Relaxed structures from a DFT study of an O vacancy near the interface of Al2O3 on cation-terminated In0.5Ga0.5As(001)

They can include metastable forms and reference structures, such as a clean host or a free molecule. Learned potentials proposed many of the starting structures, and made any amorphous part.

A periodic cell (Al116As96Ga56H4In56O195, charge +1, net moment 1 μB), relaxed in HSE06:
523
Lattice="11.849 11.7451 0 -11.849 11.7451 0 0.4268 0.5867 31.418" pbc="T T T"
In -5.343 5.656 0.027
O 7.832 10.51 0.04
Ga -2.782 3.114 0.065
O -3.971 10.588 0.142
In -11.355 11.822 0.09
In 0.466 11.881 0.11
Ga -2.779 14.864 0.09
In -5.312 17.36 0.087
Ga 2.666 3.286 0.233
Ga 2.658 15.086 0.236
In -0.424 18.37 0.241
In -0.466 6.616 0.283
In 6.148 11.75 0.444
In -5.713 11.787 0.471
Ga 8.962 9.269 0.815
Ga -8.921 9.152 0.868
Ga 2.835 9.188 0.927
Ga -2.885 9.267 0.86
As 4.381 4.745 1.512
As 4.394 16.498 1.519
As -1.603 4.694 1.646
As 7.639 13.521 1.639
As -1.592 16.471 1.633
As -4.206 13.542 1.667
As -4.314 7.456 1.767
As -10.156 13.402 1.833
As 1.695 13.441 1.834
As -4.302 19.211 1.77
As 1.542 19.203 1.828
As 1.497 7.459 1.865
As -1.305 10.772 1.896
As 10.535 10.766 1.866
As -7.414 10.62 2.024
As 4.422 10.628 2.017
In 0.051 3.217 3.107
In -5.914 15.016 3.079
In 0.047 14.983 3.114
In 5.931 15.002 3.062
Ga 3.1 6.09 3.203
Ga -2.827 12.108 3.243
Ga 9.023 12.107 3.227
Ga 3.109 17.826 3.203
Ga -2.954 6.06 3.257
In -5.838 8.96 3.298
In 6 8.968 3.289
Ga -2.937 17.818 3.261
In 0.086 20.858 3.305
In 0.062 9.12 3.35
Ga -8.83 12.09 3.411
Ga 3.017 12.109 3.407
As 1.692 4.623 4.63
As -4.207 10.533 4.64
As 7.643 10.533 4.628
As 1.692 16.377 4.639
As -1.526 1.838 4.706
As -4.324 4.609 4.689
As -7.502 7.594 4.738
As -1.554 7.568 4.697
As 4.347 7.595 4.736
As -7.374 13.554 4.72
As -1.526 13.595 4.71
As 4.477 13.557 4.723
As -4.315 16.371 4.692
As -1.532 19.327 4.684
As -10.162 10.538 4.79
As 1.694 10.55 4.794
In 0.111 6.123 6.116
Ga 8.97 9.076 6.148
In -5.802 11.998 6.134
In 6.049 11.996 6.129
In 0.113 17.877 6.121
In 0.051 0.311 6.156
Ga -2.913 3.221 6.193
Ga 3.048 3.22 6.171
In -5.859 6.129 6.163
In 5.993 6.136 6.166
Ga -8.811 9.081 6.24
Ga -2.887 9.073 6.159
Ga 3.039 9.086 6.239
In 0.052 12.065 6.158
Ga -2.912 14.974 6.197
Ga 3.048 14.968 6.174
As 1.678 1.749 7.628
As -1.506 4.689 7.616
As 4.403 4.682 7.642
As -4.264 7.616 7.624
As 1.662 7.594 7.643
As 7.592 7.623 7.62
As -7.412 10.566 7.638
As -1.523 10.557 7.613
As 4.441 10.565 7.638
As 10.325 10.555 7.615
As -4.246 13.469 7.647
As 1.679 13.497 7.632
As 7.602 13.464 7.648
As -1.505 16.441 7.619
As 4.402 16.427 7.648
As 1.662 19.341 7.653
In 0.075 3.211 9.099
Ga 3.044 6.142 9.105
Ga -2.868 6.159 9.081
In -5.846 9.081 9.113
In 0.059 9.084 9.085
In 6.007 9.082 9.113
Ga -8.8 12.027 9.095
Ga -2.872 12.007 9.111
Ga 3.05 12.026 9.095
Ga 8.976 12.005 9.113
In -5.842 14.957 9.099
In 0.075 14.96 9.1
In 6.007 14.953 9.101
Ga -2.868 17.908 9.083
Ga 3.044 17.886 9.112
In 0.058 20.83 9.092
As -4.231 4.694 10.549
As -10.19 10.556 10.545
As 1.658 10.553 10.541
As -4.232 16.442 10.549
As 1.661 4.701 10.562
As -1.505 7.602 10.572
As 4.424 7.586 10.572
As -4.236 10.535 10.575
As 7.611 10.534 10.579
As -7.438 13.498 10.566
As -1.5 13.475 10.577
As 4.41 13.494 10.569
As 10.35 13.474 10.578
As 1.659 16.444 10.569
As -1.508 19.348 10.578
As 4.423 19.333 10.577
Ga -2.858 3.236 12.014
Ga 3.035 3.239 12.002
Ga -2.882 9.048 12.036
Ga 8.961 9.046 12.042
Ga 3.007 9.051 11.974
In -5.799 12.056 12.016
In 6.046 12.052 12.022
Ga -2.858 14.983 12.014
Ga 3.031 14.977 12.005
Ga 3.007 20.799 11.978
In -5.798 6.151 12.066
In 0.094 6.157 12.074
In 6.05 6.153 12.066
In 0.091 12.007 12.063
In 11.94 12.008 12.067
In 0.092 17.902 12.08
As -7.444 10.524 13.358
As 4.399 10.518 13.36
As 1.66 1.821 13.482
As -1.48 4.658 13.537
As 4.424 4.669 13.486
As 1.67 7.648 13.549
As -1.526 10.502 13.498
As 10.321 10.501 13.496
As -4.221 13.558 13.486
As 1.654 13.56 13.489
As 7.627 13.556 13.486
As -1.485 16.402 13.541
As 4.423 16.41 13.481
As -4.191 7.587 13.575
As -4.198 19.33 13.583
As 1.669 19.394 13.551
Ga -8.763 12.032 14.761
Ga 3.076 12.018 14.767
Ga 3.065 6.132 14.941
In 5.985 9.143 14.886
In -5.85 9.15 14.877
Ga -2.855 12.049 14.896
Ga 8.991 12.045 14.895
Ga 3.063 17.871 14.936
In -0.029 9.01 15.05
In 5.977 14.949 14.992
In -5.865 14.955 14.995
In -0.035 20.754 15.05
In 0.095 3.236 15.083
Ga -2.818 6.073 15.067
In 0.085 14.976 15.087
Ga -2.82 17.817 15.074
As -10.243 10.715 16.206
As 1.605 10.705 16.229
As -4.388 10.769 16.308
As 7.449 10.77 16.304
As -7.318 13.236 16.336
As 4.521 13.231 16.331
As 4.508 7.578 16.388
As 4.52 19.321 16.364
As 1.777 4.709 16.489
As -1.475 13.358 16.491
As 10.38 13.36 16.478
As -4.2 16.292 16.533
As 7.644 16.296 16.518
As 1.772 16.45 16.484
As -1.443 7.452 16.671
As -1.445 19.198 16.672
Ga 2.905 9.059 17.432
Ga 2.92 20.812 17.387
Ga -3.077 9.115 17.492
Ga 8.761 9.112 17.482
Ga -8.746 14.671 17.641
Ga 3.082 14.658 17.633
In -5.424 6.455 17.789
In -5.428 18.193 17.801
In 0.439 0.53 17.986
In 0.42 12.255 18.005
Ga -2.972 14.578 18.017
Ga 8.877 14.585 17.989
O 1.564 19.749 18.141
O 1.549 7.999 18.187
In 0.502 6.2 18.288
In -5.734 12.15 18.276
In 6.095 12.148 18.275
In 0.515 17.945 18.288
O -4.45 8.162 18.387
O 7.391 8.163 18.386
O 1.648 2.143 18.59
O 1.636 13.869 18.589
O -3.992 13.254 18.949
O 7.855 13.257 18.911
O 4.35 15.075 18.95
H -2.205 3.72 19.019
O -7.486 15.094 18.967
H -2.207 15.462 19.044
O -8.988 10.036 19.068
O 2.848 10.013 19.114
O -3.064 10.157 19.121
O 8.775 10.164 19.103
O 3.419 6.041 19.547
O 3.395 17.752 19.502
Al 1.395 8.97 19.629
O 4.372 12.449 19.612
O -7.458 12.462 19.608
Al 1.407 20.747 19.563
Al 7.248 9.302 19.745
O -6.078 10.264 19.663
O 5.761 10.261 19.683
O 0.752 4.65 19.761
Al 4.616 4.85 19.813
Al -4.595 9.298 19.75
O 0.743 16.366 19.753
Al 4.608 16.581 19.786
O -5.737 17.576 19.803
O 6.092 17.581 19.78
O -0.294 21.091 19.799
O -0.29 9.366 19.881
O -0.19 11.789 19.927
O 11.689 11.772 19.907
Al 1.199 2.988 20.07
Al -1.625 10.643 20.129
Al 10.233 10.64 20.087
Al -7.76 10.799 20.126
Al 1.184 14.705 20.072
Al 4.076 10.792 20.157
O -0.024 18.701 20.445
O -0.002 6.993 20.483
Al -7.434 14.006 20.588
Al 4.41 14.003 20.574
Al 8.055 13.247 20.724
O -0.33 2.514 20.82
Al -3.806 13.237 20.768
O -0.339 14.248 20.841
O -5.537 13.979 20.934
O 6.314 13.971 20.891
O 2.329 20.068 20.914
Al 3.152 6.822 21.034
O 2.329 8.332 20.991
Al 3.133 18.549 20.979
O 2.643 2.959 21.093
O -2.241 12.246 21.13
O 9.62 12.252 21.075
O 2.63 14.677 21.096
Al 0.506 5.539 21.245
O -4.617 8.213 21.189
O 7.243 8.217 21.189
Al 0.488 17.258 21.229
Al -5.615 6.716 21.347
Al -0.782 20.093 21.293
Al 6.249 6.718 21.362
Al -0.789 8.362 21.362
O -2.218 9.548 21.416
O -7.056 15.792 21.407
O 4.785 15.777 21.376
O -2.192 21.281 21.368
O -3.245 14.857 21.531
O 8.618 14.855 21.491
Al -0.385 12.578 21.618
Al 11.487 12.586 21.567
O -8.598 10.627 21.777
O 3.236 10.642 21.822
Al -1.502 3.299 21.936
O -4.466 11.952 21.94
O 7.402 11.969 21.911
Al -1.513 15.021 21.947
Al 6.75 15.444 21.898
Al -5.096 15.459 21.946
O 2.162 5.67 22.007
O 4.611 6.93 22.014
O 2.148 17.412 21.981
O 4.585 18.668 21.973
O -0.842 4.927 22.228
O -7.509 12.96 22.183
O 4.355 12.963 22.18
O -0.861 16.656 22.229
O 6.972 17.189 22.345
Al 3.121 4.107 22.44
O -10.553 12.679 22.371
O 1.28 12.678 22.399
Al 3.094 15.832 22.434
O -4.872 17.216 22.399
Al 2.231 20.994 22.43
O -1.909 7.403 22.477
Al -3.316 8.555 22.488
Al 2.218 9.262 22.506
O -1.888 19.158 22.455
Al -3.289 20.318 22.456
O 0.414 20.812 22.452
O 0.399 9.051 22.555
Al -5.83 12.853 22.619
Al 6.036 12.855 22.594
Al -2.822 11.493 22.806
Al 9.045 11.543 22.76
Al -8.934 12.1 22.811
Al 2.916 12.141 22.816
O -0.933 11.437 23.022
O 10.927 11.46 22.965
O -0.78 2.377 23.269
O -0.814 14.089 23.28
O 6.572 14.447 23.347
O -5.299 14.456 23.391
Al -1.527 6.037 23.49
Al -1.544 17.778 23.455
O 1.682 3.75 23.619
O 8.59 10.016 23.593
O 1.619 15.511 23.607
O 2.914 19.838 23.609
O 4.22 4.774 23.731
O 2.977 8.125 23.67
O -3.261 9.963 23.661
O 4.179 16.498 23.696
Al 0.038 21.985 23.719
Al 1.081 2.072 23.771
O -4.212 7.687 23.825
Al 0.012 10.231 23.833
Al 1.051 13.823 23.79
Al 3.834 18.302 23.78
O -4.129 19.493 23.845
Al 3.909 6.588 23.859
O 8.92 12.933 23.932
Al -4.522 5.984 24.027
O -2.965 12.897 23.965
O 1.854 22.074 24.025
O 1.843 10.323 24.109
Al -4.605 17.824 24.096
O -2.857 5.18 24.243
O -2.871 17.064 24.34
O -0.059 6.368 24.447
O -5.647 12.209 24.39
O 6.253 12.2 24.383
O -9.017 12.994 24.366
O 2.835 13.045 24.364
O -0.117 18.142 24.463
Al -4.469 13.507 24.605
Al 7.408 13.529 24.563
Al 1.231 5.124 24.712
O 5.419 6.94 24.712
Al 1.182 16.877 24.718
O 5.298 18.547 24.727
Al -1.516 13.445 24.927
Al 10.362 13.49 24.895
Al 8.262 9.036 25.043
Al -3.642 8.942 25.085
Al 2.471 8.977 25.132
Al 2.421 20.71 25.069
O -0.734 21.315 25.144
O 0.284 1.483 25.23
O 0.267 13.221 25.246
Al -6.755 16.22 25.225
Al 5.067 16.433 25.238
O -5.036 16.532 25.237
O 6.829 16.541 25.236
O 2.635 17.701 25.228
O 2.663 5.968 25.253
O -0.782 9.563 25.252
O -5.462 9.541 25.383
O -2.345 7.579 25.548
O 6.554 9.577 25.587
Al -3.297 4.156 25.727
Al -0.414 7.775 25.709
Al -3.301 15.918 25.728
Al -0.433 19.557 25.737
O -1.589 3.386 25.811
O -1.6 15.133 25.806
O -2.436 19.566 25.805
Al -6.431 8.16 25.872
Al -5.72 11.218 25.864
Al 6.167 11.284 25.894
Al -8.122 13.127 25.888
Al 3.725 13.24 25.887
Al 5.498 8.196 25.964
O -3.983 14.28 26.049
O 7.866 14.259 26.038
O -7.169 14.668 25.982
O 4.646 14.805 25.972
O 1.293 8.318 26.233
O 1.263 20.079 26.215
O 3.745 20.486 26.192
O 1.062 4.301 26.291
O 3.797 8.726 26.283
O -2.07 12.266 26.307
O 9.812 12.302 26.283
O 1.039 16.077 26.302
Al 10.459 10.602 26.559
O -7.237 11.748 26.558
O 4.649 11.855 26.557
O -3.234 9.716 26.677
Al -1.54 10.519 26.696
Al 0.789 1.076 26.827
O 4.541 5.283 26.835
Al 0.769 12.805 26.843
O 4.535 17.134 26.894
Al 2.626 5.082 27.002
Al 2.632 16.867 26.988
O -0.737 18.321 27.05
O 0.327 22.931 27.021
Al -0.395 3.668 27.097
O -0.698 6.576 27.057
Al -2.462 6.674 27.052
O -5.277 7.498 27.087
O 0.281 11.188 27.07
O -9.408 13.205 27.13
O 2.425 13.239 27.125
Al -0.407 15.422 27.097
Al -2.499 18.418 27.129
O 6.552 7.374 27.174
O -4.866 12.057 27.216
O -3.142 5.08 27.256
O 7.023 12.022 27.277
O -3.185 16.822 27.274
Al -3.374 13.06 27.393
Al 8.5 13.076 27.391
Al 2.593 8.059 27.615
Al 2.629 19.845 27.581
Al -7 15.35 27.744
Al 4.85 15.447 27.734
O -0.259 2.063 27.876
O -0.271 13.826 27.879
O 1.936 18.209 27.95
O 1.91 6.421 27.968
Al -4.212 8.871 28.018
Al 5.502 6.247 28.099
Al 5.596 18.111 28.131
O -1.034 21.213 28.087
O 3.114 3.787 28.198
O -1.008 9.469 28.209
O 3.098 15.578 28.189
O -5.795 9.746 28.432
Al -6.406 12.054 28.369
Al 5.405 12.17 28.371
Al 0.282 17.967 28.422
O 4.176 19.326 28.413
Al 0.257 6.198 28.458
O 4.114 7.403 28.508
O -2.98 7.494 28.456
O -6.924 13.796 28.491
O 4.908 13.88 28.484
O -3.163 14.448 28.536
O 8.694 14.462 28.522
O -5.654 16.363 28.537
O 6.239 16.405 28.486
Al 7.354 8.374 28.574
O 5.967 9.555 28.579
Al 0.397 10.406 28.611
O -2.971 19.079 28.643
Al 0.394 22.126 28.566
O -0.085 4.486 28.689
O 1.992 9.519 28.703
Al -3.892 15.991 28.745
Al 7.977 16.015 28.725
O -0.097 16.264 28.688
O 1.977 21.259 28.674
Al -8.746 13.653 28.775
Al 3.077 13.736 28.762
O -2.577 12.108 28.863
O 9.27 12.112 28.853
O -8.124 11.87 29.154
O 3.716 11.917 29.155
Al -1.185 13.105 29.254
Al 10.675 13.081 29.255
Al -1.855 8.495 29.449
Al -6.641 8.588 29.425
O 8.46 9.512 29.361
Al -1.813 20.253 29.402
Al 5.023 8.482 29.535
O -3.398 9.542 29.489
O -0.321 19.021 29.63
O -5.653 7.145 29.75
O -0.4 7.198 29.68
Al 8.05 11.157 29.686
O -0.035 11.752 29.733
O -0.034 23.452 29.701
O 6.309 7.224 29.75
Al -8.825 10.452 29.773
Al 3.014 10.504 29.799
Al -3.745 11.193 29.8
O 6.497 12.017 29.817
O 1.724 2.096 29.914
O -5.314 12.023 29.851
O 1.713 13.897 29.915
Al 0.65 3.511 30.018
Al 0.635 15.301 30.024
O -3.548 4.774 30.445
O -0.949 2.649 30.549
O -3.572 16.499 30.466
O -7.662 9.371 30.591
O -0.958 14.422 30.556
O 4.065 9.333 30.661
H -7.708 14.971 30.684
H 4.113 15.023 30.669
O 1.502 4.618 31.06
O 1.482 16.415 31.067
O -1.416 20.564 31.127
O -1.419 8.803 31.176
O -9.7 10.752 31.26
O 2.13 10.821 31.277
